Relaxed surfaces of Sc4Rh3Cu (P4/mmm)

Miller indices refer to the conventional cell with roughly a = 3.2 Å, c = 13.2 Å. A slab's termination, or an adsorbate's site, needn't be the most stable one. Unless it was free, the lattice is the bulk crystal's, which may come from another functional.

A (001) slab with H added as an adsorbate (Cu4HRh12Sc16), relaxed in r2SCAN with the first 16 atoms held:
33
Lattice="6.3688 0 0 0 6.3688 0 0 0 26.3773" pbc="T T F"
Cu 1.592 1.592 6.229
Cu 4.777 1.592 6.229
Cu 1.592 4.777 6.229
Cu 4.777 4.777 6.229
Sc 0 0 7.866
Sc 3.184 0 7.866
Sc 0 3.184 7.866
Sc 3.184 3.184 7.866
Rh 1.592 1.592 9.508
Rh 4.777 1.592 9.508
Rh 1.592 4.777 9.508
Rh 4.777 4.777 9.508
Sc 0 0 11.15
Sc 3.184 0 11.15
Sc 0 3.184 11.15
Sc 3.184 3.184 11.15
Rh 1.592 1.592 12.793
Rh 4.777 1.592 12.81
Rh 1.592 4.777 12.81
Rh 4.777 4.777 12.805
Sc 3.192 3.192 14.423
Sc 6.361 3.192 14.423
Sc 3.192 6.361 14.423
Sc 6.361 6.361 14.423
Rh 1.592 1.592 15.981
Rh 4.777 1.592 16.196
Rh 1.592 4.777 16.196
Rh 4.777 4.777 16.236
Sc 0.052 0.052 17.64
Sc 3.132 0.052 17.64
Sc 0.052 3.132 17.64
Sc 3.132 3.132 17.64
H 1.592 1.592 18.726

A (001) slab with S added as an adsorbate (Cu4Rh12SSc16), relaxed in r2SCAN with the first 16 atoms held:
33
Lattice="6.3688 0 0 0 6.3688 0 0 0 26.3773" pbc="T T F"
Cu 1.592 1.592 6.229
Cu 4.777 1.592 6.229
Cu 1.592 4.777 6.229
Cu 4.777 4.777 6.229
Sc 0 0 7.866
Sc 3.184 0 7.866
Sc 0 3.184 7.866
Sc 3.184 3.184 7.866
Rh 1.592 1.592 9.508
Rh 4.777 1.592 9.508
Rh 1.592 4.777 9.508
Rh 4.777 4.777 9.508
Sc 0 0 11.15
Sc 3.184 0 11.15
Sc 0 3.184 11.15
Sc 3.184 3.184 11.15
Rh 1.592 1.592 12.795
Rh 4.777 1.592 12.809
Rh 1.592 4.777 12.809
Rh 4.777 4.777 12.802
Sc 3.191 3.191 14.419
Sc 6.363 3.191 14.419
Sc 3.191 6.363 14.419
Sc 6.363 6.363 14.419
Rh 1.592 1.592 16.009
Rh 4.777 1.592 16.171
Rh 1.592 4.777 16.171
Rh 4.777 4.777 16.154
Sc 0.024 0.024 17.636
Sc 3.161 0.024 17.636
Sc 0.024 3.161 17.636
Sc 3.161 3.161 17.636
S 1.592 1.592 19.078

A (104) slab with H added as an adsorbate (Cu8HRh24Sc32), relaxed in r2SCAN with the first 32 atoms held:
65
Lattice="6.3688 0 0 0 18.3153 0 0 0 21.8178" pbc="T T F"
Sc 0 3.466 6.08
Sc 3.184 3.466 6.08
Sc 0 8.41 6.145
Sc 3.184 8.41 6.145
Sc 0 12.878 6.234
Sc 3.184 12.878 6.234
Cu 1.592 5.896 6.295
Cu 4.777 5.896 6.295
Sc 0 17.37 6.285
Sc 3.184 17.37 6.285
Rh 1.592 10.567 6.394
Rh 4.777 10.567 6.394
Rh 1.592 1.374 6.525
Rh 4.777 1.374 6.525
Rh 1.592 15.151 6.497
Rh 4.777 15.151 6.497
Cu 1.592 3.687 8.31
Cu 4.777 3.687 8.31
Sc 0 5.975 8.424
Sc 3.184 5.975 8.424
Rh 1.592 8.208 8.366
Rh 4.777 8.208 8.366
Sc 0 10.556 8.506
Sc 3.184 10.556 8.506
Rh 1.592 12.83 8.509
Rh 4.777 12.83 8.509
Sc 0 1.327 8.611
Sc 3.184 1.327 8.611
Sc 0 15.102 8.606
Sc 3.184 15.102 8.606
Rh 1.592 17.39 8.609
Rh 4.777 17.39 8.609
Sc 0 3.685 10.692
Sc 3.185 3.685 10.692
Rh 1.592 5.944 10.709
Rh 4.777 5.942 10.708
Sc 0 8.233 10.711
Sc 3.185 8.233 10.711
Rh 1.592 10.498 10.808
Rh 4.777 10.53 10.829
Sc 0.008 12.776 10.802
Sc 3.177 12.776 10.802
Sc 0 17.368 10.892
Sc 3.185 17.368 10.892
Cu 1.592 1.331 11
Cu 4.777 1.328 10.999
Rh 1.592 15.126 10.953
Rh 4.777 15.117 10.96
Rh 1.592 3.64 12.783
Rh 4.777 3.641 12.785
Rh 1.592 8.163 12.823
Rh 4.777 8.168 12.82
Rh 1.592 12.744 12.901
Sc 0 5.947 13.034
Sc 3.185 5.947 13.034
Rh 4.777 12.651 12.958
Cu 1.592 17.405 13.017
Cu 4.777 17.427 13.01
Sc 3.186 10.432 13.102
Sc 6.367 10.432 13.102
Sc -0.001 1.546 13.224
Sc 3.185 1.546 13.224
Sc 0 14.922 13.166
Sc 3.185 14.922 13.166
H 4.777 13.831 14.218

A (104) slab with H added as an adsorbate (Cu8HRh24Sc32), relaxed in r2SCAN with the first 32 atoms held:
65
Lattice="6.3688 0 0 0 18.3153 0 0 0 21.8178" pbc="T T F"
Sc 0 3.466 6.08
Sc 3.184 3.466 6.08
Sc 0 8.41 6.145
Sc 3.184 8.41 6.145
Sc 0 12.878 6.234
Sc 3.184 12.878 6.234
Cu 1.592 5.896 6.295
Cu 4.777 5.896 6.295
Sc 0 17.37 6.285
Sc 3.184 17.37 6.285
Rh 1.592 10.567 6.394
Rh 4.777 10.567 6.394
Rh 1.592 1.374 6.525
Rh 4.777 1.374 6.525
Rh 1.592 15.151 6.497
Rh 4.777 15.151 6.497
Cu 1.592 3.687 8.31
Cu 4.777 3.687 8.31
Sc 0 5.975 8.424
Sc 3.184 5.975 8.424
Rh 1.592 8.208 8.366
Rh 4.777 8.208 8.366
Sc 0 10.556 8.506
Sc 3.184 10.556 8.506
Rh 1.592 12.83 8.509
Rh 4.777 12.83 8.509
Sc 0 1.327 8.611
Sc 3.184 1.327 8.611
Sc 0 15.102 8.606
Sc 3.184 15.102 8.606
Rh 1.592 17.39 8.609
Rh 4.777 17.39 8.609
Sc 3.186 3.69 10.688
Sc 6.368 3.69 10.688
Rh 1.592 5.946 10.71
Rh 4.777 5.945 10.71
Sc 0.001 8.234 10.712
Sc 3.184 8.234 10.712
Rh 1.592 10.507 10.803
Rh 4.777 10.508 10.807
Sc 3.188 12.794 10.819
Sc 6.366 12.794 10.819
Sc 0.01 17.367 10.902
Sc 3.175 17.367 10.902
Cu 4.777 1.332 10.979
Cu 1.592 1.368 10.956
Rh 1.592 15.128 10.955
Rh 4.777 15.141 10.975
Rh 1.592 3.641 12.78
Rh 4.777 3.641 12.785
Rh 1.592 8.177 12.822
Rh 4.777 8.178 12.823
Rh 1.592 12.726 12.913
Rh 4.777 12.748 12.933
Sc 0 5.952 13.033
Sc 3.184 5.952 13.033
Cu 4.777 17.431 13.007
Sc 3.185 10.452 13.084
Sc 6.368 10.452 13.084
Sc 3.188 1.548 13.2
Sc 6.365 1.548 13.2
Sc 0.04 14.939 13.227
Sc 3.144 14.939 13.227
Cu 1.592 17.311 13.171
H 1.592 15.971 14.246

A (104) slab with H added as an adsorbate (Cu8HRh24Sc32), relaxed in r2SCAN with the first 32 atoms held:
65
Lattice="6.3688 0 0 0 18.3153 0 0 0 21.8178" pbc="T T F"
Sc 0 3.466 6.08
Sc 3.184 3.466 6.08
Sc 0 8.41 6.145
Sc 3.184 8.41 6.145
Sc 0 12.878 6.234
Sc 3.184 12.878 6.234
Cu 1.592 5.896 6.295
Cu 4.777 5.896 6.295
Sc 0 17.37 6.285
Sc 3.184 17.37 6.285
Rh 1.592 10.567 6.394
Rh 4.777 10.567 6.394
Rh 1.592 1.374 6.525
Rh 4.777 1.374 6.525
Rh 1.592 15.151 6.497
Rh 4.777 15.151 6.497
Cu 1.592 3.687 8.31
Cu 4.777 3.687 8.31
Sc 0 5.975 8.424
Sc 3.184 5.975 8.424
Rh 1.592 8.208 8.366
Rh 4.777 8.208 8.366
Sc 0 10.556 8.506
Sc 3.184 10.556 8.506
Rh 1.592 12.83 8.509
Rh 4.777 12.83 8.509
Sc 0 1.327 8.611
Sc 3.184 1.327 8.611
Sc 0 15.102 8.606
Sc 3.184 15.102 8.606
Rh 1.592 17.39 8.609
Rh 4.777 17.39 8.609
Sc 0 3.691 10.692
Sc 3.184 3.691 10.691
Rh 1.593 5.95 10.711
Rh 4.776 5.95 10.711
Sc 0 8.236 10.71
Sc 3.184 8.245 10.712
Rh 1.592 10.521 10.82
Rh 4.776 10.521 10.82
Sc 0 12.783 10.816
Sc 3.184 12.785 10.78
Sc 0 17.375 10.888
Sc 3.184 17.364 10.895
Cu 1.597 1.335 10.996
Cu 4.771 1.335 10.996
Rh 1.593 15.122 10.959
Rh 4.776 15.122 10.959
Rh 1.589 3.65 12.784
Rh 4.78 3.65 12.784
Rh 1.6 8.184 12.82
Rh 4.769 8.184 12.82
Sc 0 5.965 13.036
Sc 3.184 5.951 13.032
Rh 1.564 12.765 12.975
Rh 4.805 12.765 12.975
Cu 1.59 17.439 13.015
Cu 4.779 17.439 13.015
Sc 0 10.419 13.108
Sc 3.184 10.489 13.096
Sc 0 1.546 13.218
Sc 3.184 1.561 13.222
Sc 3.184 14.907 13.177
Sc 0 14.979 13.182
H 0 12.709 13.923

A (104) slab with S added as an adsorbate (Cu8Rh24SSc32), relaxed in r2SCAN with the first 32 atoms held:
65
Lattice="6.3688 0 0 0 18.3153 0 0 0 21.8178" pbc="T T F"
Sc 0 3.466 6.08
Sc 3.184 3.466 6.08
Sc 0 8.41 6.145
Sc 3.184 8.41 6.145
Sc 0 12.878 6.234
Sc 3.184 12.878 6.234
Cu 1.592 5.896 6.295
Cu 4.777 5.896 6.295
Sc 0 17.37 6.285
Sc 3.184 17.37 6.285
Rh 1.592 10.567 6.394
Rh 4.777 10.567 6.394
Rh 1.592 1.374 6.525
Rh 4.777 1.374 6.525
Rh 1.592 15.151 6.497
Rh 4.777 15.151 6.497
Cu 1.592 3.687 8.31
Cu 4.777 3.687 8.31
Sc 0 5.975 8.424
Sc 3.184 5.975 8.424
Rh 1.592 8.208 8.366
Rh 4.777 8.208 8.366
Sc 0 10.556 8.506
Sc 3.184 10.556 8.506
Rh 1.592 12.83 8.509
Rh 4.777 12.83 8.509
Sc 0 1.327 8.611
Sc 3.184 1.327 8.611
Sc 0 15.102 8.606
Sc 3.184 15.102 8.606
Rh 1.592 17.39 8.609
Rh 4.777 17.39 8.609
Sc 0 3.698 10.696
Sc 3.184 3.713 10.686
Rh 1.594 5.959 10.708
Rh 4.775 5.959 10.708
Sc 0 8.241 10.708
Sc 3.184 8.241 10.711
Rh 1.592 10.51 10.806
Rh 4.777 10.51 10.806
Sc 0 12.797 10.816
Sc 3.184 12.776 10.802
Sc 3.184 17.383 10.823
Cu 1.562 1.347 11.01
Cu 4.807 1.347 11.01
Rh 1.585 15.133 10.965
Rh 4.784 15.133 10.965
Sc 0 17.36 10.966
Rh 1.565 3.686 12.785
Rh 4.804 3.686 12.785
Rh 1.598 8.191 12.825
Rh 4.771 8.191 12.825
Rh 1.577 12.749 12.921
Rh 4.792 12.749 12.921
Sc 0 5.995 13.041
Sc 3.184 5.97 13.04
Sc 0 10.447 13.087
Sc 3.184 10.469 13.089
Sc 3.184 14.872 13.149
Cu 1.941 17.452 13.097
Cu 4.428 17.452 13.097
Sc 3.184 1.661 13.189
Sc 0 14.968 13.23
Sc 0 1.518 13.279
S 0 17.392 14.218

A (104) slab with S added as an adsorbate (Cu8Rh24SSc32), relaxed in r2SCAN with the first 32 atoms held:
65
Lattice="6.3688 0 0 0 18.3153 0 0 0 21.8178" pbc="T T F"
Sc 0 3.466 6.08
Sc 3.184 3.466 6.08
Sc 0 8.41 6.145
Sc 3.184 8.41 6.145
Sc 0 12.878 6.234
Sc 3.184 12.878 6.234
Cu 1.592 5.896 6.295
Cu 4.777 5.896 6.295
Sc 0 17.37 6.285
Sc 3.184 17.37 6.285
Rh 1.592 10.567 6.394
Rh 4.777 10.567 6.394
Rh 1.592 1.374 6.525
Rh 4.777 1.374 6.525
Rh 1.592 15.151 6.497
Rh 4.777 15.151 6.497
Cu 1.592 3.687 8.31
Cu 4.777 3.687 8.31
Sc 0 5.975 8.424
Sc 3.184 5.975 8.424
Rh 1.592 8.208 8.366
Rh 4.777 8.208 8.366
Sc 0 10.556 8.506
Sc 3.184 10.556 8.506
Rh 1.592 12.83 8.509
Rh 4.777 12.83 8.509
Sc 0 1.327 8.611
Sc 3.184 1.327 8.611
Sc 0 15.102 8.606
Sc 3.184 15.102 8.606
Rh 1.592 17.39 8.609
Rh 4.777 17.39 8.609
Sc 3.188 3.693 10.727
Sc 6.366 3.693 10.727
Rh 1.592 5.95 10.703
Rh 4.777 5.969 10.707
Sc 0.001 8.245 10.701
Sc 3.183 8.245 10.701
Rh 1.592 10.517 10.804
Rh 4.777 10.515 10.804
Sc 0 12.781 10.805
Sc 3.184 12.781 10.805
Rh 1.592 15.118 10.942
Sc 3.188 17.365 10.892
Sc 6.365 17.365 10.892
Cu 1.592 1.326 10.997
Cu 4.777 1.332 11.007
Rh 4.777 15.123 10.95
Rh 4.777 3.661 12.742
Rh 1.592 8.225 12.814
Rh 4.777 8.227 12.817
Rh 1.592 3.904 12.853
Rh 1.592 12.76 12.923
Rh 4.777 12.762 12.923
Sc 0.004 6.02 13.038
Sc 3.18 6.02 13.038
Cu 1.592 17.347 12.996
Cu 4.777 17.389 13.01
Sc 0 10.471 13.094
Sc 3.185 10.471 13.094
Sc 0.001 14.91 13.173
Sc 3.184 14.91 13.173
Sc 3.186 1.471 13.282
Sc 6.367 1.471 13.282
S 1.592 2.528 14.811

A (110) slab with H added as an adsorbate (Cu8HRh24Sc32), relaxed in r2SCAN with the first 32 atoms held:
65
Lattice="9.0069 0 0 0 13.1607 0 0 0 21.6552" pbc="T T F"
Sc 0 1.611 6.122
Sc 4.503 1.611 6.122
Sc 0 11.55 6.122
Sc 4.503 11.55 6.122
Sc 0 4.802 6.156
Sc 4.503 4.802 6.156
Sc 0 8.359 6.156
Sc 4.503 8.359 6.156
Rh 2.252 0 6.343
Rh 6.755 0 6.343
Rh 2.252 3.274 6.374
Rh 6.755 3.274 6.374
Rh 2.252 9.886 6.374
Rh 6.755 9.886 6.374
Cu 2.252 6.58 6.478
Cu 6.755 6.58 6.478
Cu 0 6.58 8.179
Cu 4.503 6.58 8.179
Rh 0 0 8.415
Rh 4.503 0 8.415
Sc 2.252 1.609 8.438
Sc 6.755 1.609 8.438
Rh 0 3.252 8.43
Rh 4.503 3.252 8.43
Rh 0 9.908 8.43
Rh 4.503 9.908 8.43
Sc 2.252 11.552 8.438
Sc 6.755 11.552 8.438
Sc 2.252 4.85 8.468
Sc 6.755 4.85 8.468
Sc 2.252 8.311 8.468
Sc 6.755 8.311 8.468
Rh 2.247 0.004 10.738
Sc 4.5 1.617 10.709
Sc 8.997 1.602 10.702
Rh 2.23 3.253 10.73
Rh 6.77 3.25 10.729
Sc 4.503 4.852 10.681
Sc 9 4.863 10.676
Sc 4.498 8.309 10.685
Sc 9.005 8.316 10.679
Rh 2.249 9.908 10.721
Rh 6.75 9.909 10.721
Sc 4.497 11.548 10.71
Sc 9.005 11.542 10.711
Rh 6.745 13.156 10.734
Cu 2.25 6.582 10.985
Cu 6.75 6.587 10.97
Cu 4.488 6.576 12.673
Cu 8.999 6.61 12.658
Rh 4.487 0.009 12.806
Rh 4.482 3.27 12.763
Rh 8.887 3.256 12.801
Rh 4.495 9.895 12.778
Rh 8.998 9.89 12.78
Rh 8.991 13.141 12.788
Sc 2.232 1.627 13.03
Sc 6.739 1.615 13.037
Sc 2.253 4.786 12.996
Sc 6.74 4.805 13.008
Sc 2.246 8.364 13.003
Sc 6.748 8.364 12.996
Sc 2.251 11.547 13.031
Sc 6.738 11.537 13.026
H 1.049 3.27 14.054

A (110) slab with H added as an adsorbate (Cu8HRh24Sc32), relaxed in r2SCAN with the first 32 atoms held:
65
Lattice="9.0069 0 0 0 13.1607 0 0 0 21.6552" pbc="T T F"
Sc 0 1.611 6.122
Sc 4.503 1.611 6.122
Sc 0 11.55 6.122
Sc 4.503 11.55 6.122
Sc 0 4.802 6.156
Sc 4.503 4.802 6.156
Sc 0 8.359 6.156
Sc 4.503 8.359 6.156
Rh 2.252 0 6.343
Rh 6.755 0 6.343
Rh 2.252 3.274 6.374
Rh 6.755 3.274 6.374
Rh 2.252 9.886 6.374
Rh 6.755 9.886 6.374
Cu 2.252 6.58 6.478
Cu 6.755 6.58 6.478
Cu 0 6.58 8.179
Cu 4.503 6.58 8.179
Rh 0 0 8.415
Rh 4.503 0 8.415
Sc 2.252 1.609 8.438
Sc 6.755 1.609 8.438
Rh 0 3.252 8.43
Rh 4.503 3.252 8.43
Rh 0 9.908 8.43
Rh 4.503 9.908 8.43
Sc 2.252 11.552 8.438
Sc 6.755 11.552 8.438
Sc 2.252 4.85 8.468
Sc 6.755 4.85 8.468
Sc 2.252 8.311 8.468
Sc 6.755 8.311 8.468
Sc 0 1.61 10.714
Sc 4.503 1.616 10.707
Rh 2.239 3.256 10.731
Rh 6.768 3.256 10.731
Sc 0 4.87 10.66
Sc 4.503 4.855 10.686
Sc 0 8.313 10.682
Sc 4.503 8.312 10.692
Rh 2.251 9.91 10.725
Rh 6.756 9.91 10.725
Sc 0 11.536 10.691
Sc 4.503 11.546 10.713
Rh 2.243 13.155 10.743
Rh 6.764 13.155 10.743
Cu 2.251 6.586 10.982
Cu 6.756 6.586 10.982
Cu 0 6.576 12.658
Cu 4.503 6.574 12.675
Rh 0 3.198 12.824
Rh 4.503 3.284 12.772
Rh 0 9.929 12.774
Rh 4.503 9.9 12.779
Rh 4.503 13.151 12.8
Rh 0 0.053 12.865
Sc 2.295 1.614 13.048
Sc 6.712 1.614 13.048
Sc 2.219 4.788 12.994
Sc 6.788 4.788 12.994
Sc 2.241 8.374 12.997
Sc 6.766 8.374 12.997
Sc 2.232 11.561 13.037
Sc 6.775 11.561 13.037
H 0 1.612 13.813

A (110) slab with H added as an adsorbate (Cu8HRh24Sc32), relaxed in r2SCAN with the first 32 atoms held:
65
Lattice="9.0069 0 0 0 13.1607 0 0 0 21.6552" pbc="T T F"
Sc 0 1.611 6.122
Sc 4.503 1.611 6.122
Sc 0 11.55 6.122
Sc 4.503 11.55 6.122
Sc 0 4.802 6.156
Sc 4.503 4.802 6.156
Sc 0 8.359 6.156
Sc 4.503 8.359 6.156
Rh 2.252 0 6.343
Rh 6.755 0 6.343
Rh 2.252 3.274 6.374
Rh 6.755 3.274 6.374
Rh 2.252 9.886 6.374
Rh 6.755 9.886 6.374
Cu 2.252 6.58 6.478
Cu 6.755 6.58 6.478
Cu 0 6.58 8.179
Cu 4.503 6.58 8.179
Rh 0 0 8.415
Rh 4.503 0 8.415
Sc 2.252 1.609 8.438
Sc 6.755 1.609 8.438
Rh 0 3.252 8.43
Rh 4.503 3.252 8.43
Rh 0 9.908 8.43
Rh 4.503 9.908 8.43
Sc 2.252 11.552 8.438
Sc 6.755 11.552 8.438
Sc 2.252 4.85 8.468
Sc 6.755 4.85 8.468
Sc 2.252 8.311 8.468
Sc 6.755 8.311 8.468
Rh 2.255 0 10.739
Rh 6.752 0 10.739
Sc 0 1.566 10.669
Sc 4.503 1.628 10.721
Rh 2.209 3.246 10.731
Rh 6.797 3.246 10.731
Sc 4.503 4.844 10.7
Sc 0 4.877 10.671
Sc 0 8.321 10.677
Sc 4.503 8.305 10.686
Rh 2.257 9.912 10.721
Rh 6.75 9.912 10.721
Sc 0 11.531 10.713
Sc 4.503 11.557 10.711
Cu 2.255 6.579 10.996
Cu 6.752 6.579 10.996
Cu 4.503 6.548 12.685
Cu 0 6.657 12.654
Rh 4.503 0.03 12.806
Rh 0 3.301 12.829
Rh 4.503 3.293 12.768
Rh 0 9.883 12.783
Rh 4.503 9.913 12.777
Rh 0 13.142 12.787
Sc 2.213 1.635 13.026
Sc 6.794 1.635 13.026
Sc 2.209 4.805 13.035
Sc 6.797 4.805 13.035
Sc 2.271 8.376 12.999
Sc 6.736 8.376 12.999
Sc 2.262 11.552 13.031
Sc 6.745 11.552 13.031
H 0 3.794 14.392

A (110) slab with S added as an adsorbate (Cu8Rh24SSc32), relaxed in r2SCAN with the first 32 atoms held:
65
Lattice="9.0069 0 0 0 13.1607 0 0 0 21.6552" pbc="T T F"
Sc 0 1.611 6.122
Sc 4.503 1.611 6.122
Sc 0 11.55 6.122
Sc 4.503 11.55 6.122
Sc 0 4.802 6.156
Sc 4.503 4.802 6.156
Sc 0 8.359 6.156
Sc 4.503 8.359 6.156
Rh 2.252 0 6.343
Rh 6.755 0 6.343
Rh 2.252 3.274 6.374
Rh 6.755 3.274 6.374
Rh 2.252 9.886 6.374
Rh 6.755 9.886 6.374
Cu 2.252 6.58 6.478
Cu 6.755 6.58 6.478
Cu 0 6.58 8.179
Cu 4.503 6.58 8.179
Rh 0 0 8.415
Rh 4.503 0 8.415
Sc 2.252 1.609 8.438
Sc 6.755 1.609 8.438
Rh 0 3.252 8.43
Rh 4.503 3.252 8.43
Rh 0 9.908 8.43
Rh 4.503 9.908 8.43
Sc 2.252 11.552 8.438
Sc 6.755 11.552 8.438
Sc 2.252 4.85 8.468
Sc 6.755 4.85 8.468
Sc 2.252 8.311 8.468
Sc 6.755 8.311 8.468
Sc 0 1.578 10.661
Sc 4.503 1.618 10.705
Rh 2.235 3.246 10.746
Rh 6.772 3.246 10.746
Sc 0 4.826 10.712
Sc 4.503 4.844 10.708
Sc 0 8.298 10.667
Sc 4.503 8.3 10.681
Rh 2.257 9.911 10.722
Rh 6.75 9.911 10.722
Sc 0 11.532 10.705
Sc 4.503 11.548 10.708
Rh 2.257 13.153 10.732
Rh 6.75 13.153 10.732
Cu 2.236 6.562 11.026
Cu 6.771 6.562 11.026
Cu 4.503 6.577 12.686
Cu 0 6.721 12.733
Rh 0 0.013 12.779
Rh 4.503 0.008 12.8
Rh 0 3.168 12.842
Rh 4.503 3.266 12.782
Rh 0 9.912 12.775
Rh 4.503 9.918 12.77
Sc 2.25 1.626 13.011
Sc 6.757 1.626 13.011
Sc 2.262 8.401 12.992
Sc 6.745 8.401 12.992
Sc 2.243 11.565 13.035
Sc 6.764 11.565 13.035
Sc 2.258 4.836 13.103
Sc 6.749 4.836 13.103
S 0 5.059 14.334

A (110) slab with S added as an adsorbate (Cu8Rh24SSc32), relaxed in r2SCAN with the first 32 atoms held:
65
Lattice="9.0069 0 0 0 13.1607 0 0 0 21.6552" pbc="T T F"
Sc 0 1.611 6.122
Sc 4.503 1.611 6.122
Sc 0 11.55 6.122
Sc 4.503 11.55 6.122
Sc 0 4.802 6.156
Sc 4.503 4.802 6.156
Sc 0 8.359 6.156
Sc 4.503 8.359 6.156
Rh 2.252 0 6.343
Rh 6.755 0 6.343
Rh 2.252 3.274 6.374
Rh 6.755 3.274 6.374
Rh 2.252 9.886 6.374
Rh 6.755 9.886 6.374
Cu 2.252 6.58 6.478
Cu 6.755 6.58 6.478
Cu 0 6.58 8.179
Cu 4.503 6.58 8.179
Rh 0 0 8.415
Rh 4.503 0 8.415
Sc 2.252 1.609 8.438
Sc 6.755 1.609 8.438
Rh 0 3.252 8.43
Rh 4.503 3.252 8.43
Rh 0 9.908 8.43
Rh 4.503 9.908 8.43
Sc 2.252 11.552 8.438
Sc 6.755 11.552 8.438
Sc 2.252 4.85 8.468
Sc 6.755 4.85 8.468
Sc 2.252 8.311 8.468
Sc 6.755 8.311 8.468
Rh 2.25 -0.001 10.739
Sc 0.004 1.611 10.729
Sc 4.486 1.608 10.701
Rh 2.235 3.261 10.748
Rh 6.748 3.25 10.691
Sc 0.009 4.85 10.706
Sc 4.495 4.861 10.676
Sc 0.005 8.313 10.671
Sc 4.497 8.31 10.673
Rh 2.252 9.907 10.716
Rh 6.753 9.906 10.714
Sc -0.001 11.542 10.706
Sc 4.5 11.547 10.703
Rh 6.748 13.153 10.729
Cu 6.757 6.595 10.947
Cu 2.254 6.575 10.994
Rh 4.56 3.263 12.723
Cu 4.505 6.61 12.671
Cu 0.008 6.653 12.661
Rh 8.746 3.269 12.818
Rh 4.502 9.891 12.77
Rh 9.004 9.867 12.774
Rh 4.502 13.14 12.8
Rh 8.985 13.118 12.775
Sc 6.722 1.601 13.028
Sc 6.723 4.823 13.007
Sc 2.266 8.374 13.006
Sc 6.745 8.365 12.993
Sc 2.252 11.539 13.016
Sc 6.746 11.523 13.02
Sc 2.273 1.634 13.129
Sc 2.31 4.812 13.096
S 1.227 3.281 14.68

A (110) slab with S added as an adsorbate (Cu8Rh24SSc32), relaxed in r2SCAN with the first 32 atoms held:
65
Lattice="9.0069 0 0 0 13.1607 0 0 0 21.6552" pbc="T T F"
Sc 0 1.611 6.122
Sc 4.503 1.611 6.122
Sc 0 11.55 6.122
Sc 4.503 11.55 6.122
Sc 0 4.802 6.156
Sc 4.503 4.802 6.156
Sc 0 8.359 6.156
Sc 4.503 8.359 6.156
Rh 2.252 0 6.343
Rh 6.755 0 6.343
Rh 2.252 3.274 6.374
Rh 6.755 3.274 6.374
Rh 2.252 9.886 6.374
Rh 6.755 9.886 6.374
Cu 2.252 6.58 6.478
Cu 6.755 6.58 6.478
Cu 0 6.58 8.179
Cu 4.503 6.58 8.179
Rh 0 0 8.415
Rh 4.503 0 8.415
Sc 2.252 1.609 8.438
Sc 6.755 1.609 8.438
Rh 0 3.252 8.43
Rh 4.503 3.252 8.43
Rh 0 9.908 8.43
Rh 4.503 9.908 8.43
Sc 2.252 11.552 8.438
Sc 6.755 11.552 8.438
Sc 2.252 4.85 8.468
Sc 6.755 4.85 8.468
Sc 2.252 8.311 8.468
Sc 6.755 8.311 8.468
Sc 0 4.916 10.617
Sc 0 1.61 10.703
Rh 2.218 3.263 10.736
Rh 6.788 3.263 10.736
Sc 4.503 4.84 10.683
Sc 0 8.31 10.673
Sc 4.503 8.318 10.688
Rh 2.257 9.907 10.718
Rh 6.75 9.907 10.718
Sc 0 11.51 10.659
Sc 4.503 11.564 10.711
Sc 4.503 1.618 10.752
Rh 2.226 13.154 10.754
Rh 6.781 13.154 10.754
Cu 2.264 6.602 10.972
Cu 6.742 6.602 10.972
Cu 0 6.618 12.654
Cu 4.503 6.56 12.658
Rh 0 3.254 12.797
Rh 4.503 3.292 12.783
Rh 0 9.89 12.754
Rh 4.503 9.918 12.775
Rh 0 13.149 12.844
Rh 4.503 13.152 12.809
Sc 2.203 4.795 12.965
Sc 6.804 4.795 12.965
Sc 2.261 8.373 12.999
Sc 6.746 8.373 12.999
Sc 2.216 11.559 13.014
Sc 6.791 11.559 13.014
Sc 2.261 1.613 13.172
Sc 6.746 1.613 13.172
S 0 1.638 14.566

A (001) slab with H added as an adsorbate (Cu4HRh12Sc16), relaxed in RPBE with the first 20 atoms held:
33
Lattice="6.4676 0 0 0 6.4676 0 0 0 26.5464" pbc="T T F"
Cu 1.617 1.617 6.207
Cu 4.851 1.617 6.207
Cu 1.617 4.851 6.207
Cu 4.851 4.851 6.207
Sc 0 0 7.913
Sc 3.234 0 7.913
Sc 0 3.234 7.913
Sc 3.234 3.234 7.913
Rh 1.617 1.617 9.563
Rh 4.851 1.617 9.563
Rh 1.617 4.851 9.563
Rh 4.851 4.851 9.563
Sc 0 0 11.234
Sc 3.234 0 11.234
Sc 0 3.234 11.234
Sc 3.234 3.234 11.234
Rh 1.617 1.617 12.886
Rh 4.851 1.617 12.886
Rh 1.617 4.851 12.886
Rh 4.851 4.851 12.886
Sc 3.234 3.241 14.511
Sc 3.234 6.461 14.511
Sc 0 3.235 14.555
Sc 0 6.466 14.555
Rh 1.626 1.617 16.234
Rh 4.841 1.617 16.234
Rh 1.598 4.851 16.312
Rh 4.87 4.851 16.312
Sc 3.234 3.238 17.686
Sc 3.234 6.463 17.686
Sc 0 0.111 17.852
Sc 0 3.123 17.852
H 0 1.617 19.237

A (001) slab with OH added as an adsorbate (Cu4HORh12Sc16), relaxed in RPBE with the first 20 atoms held:
34
Lattice="6.4676 0 0 0 6.4676 0 0 0 26.5464" pbc="T T F"
Cu 1.617 1.617 6.207
Cu 4.851 1.617 6.207
Cu 1.617 4.851 6.207
Cu 4.851 4.851 6.207
Sc 0 0 7.913
Sc 3.234 0 7.913
Sc 0 3.234 7.913
Sc 3.234 3.234 7.913
Rh 1.617 1.617 9.563
Rh 4.851 1.617 9.563
Rh 1.617 4.851 9.563
Rh 4.851 4.851 9.563
Sc 0 0 11.234
Sc 3.234 0 11.234
Sc 0 3.234 11.234
Sc 3.234 3.234 11.234
Rh 1.617 1.617 12.886
Rh 4.851 1.617 12.886
Rh 1.617 4.851 12.886
Rh 4.851 4.851 12.886
Sc 3.245 3.234 14.498
Sc 6.457 3.234 14.498
Sc 3.238 6.466 14.56
Sc 6.464 6.466 14.56
Rh 1.617 1.618 16.233
Rh 1.617 4.841 16.242
Rh 4.851 1.589 16.298
Rh 4.851 4.876 16.294
Sc 3.256 3.234 17.655
Sc 6.447 3.235 17.654
Sc 0.096 0.004 17.893
Sc 3.136 0.003 17.893
O 1.617 0.138 19.41
H 1.616 6.058 20.212
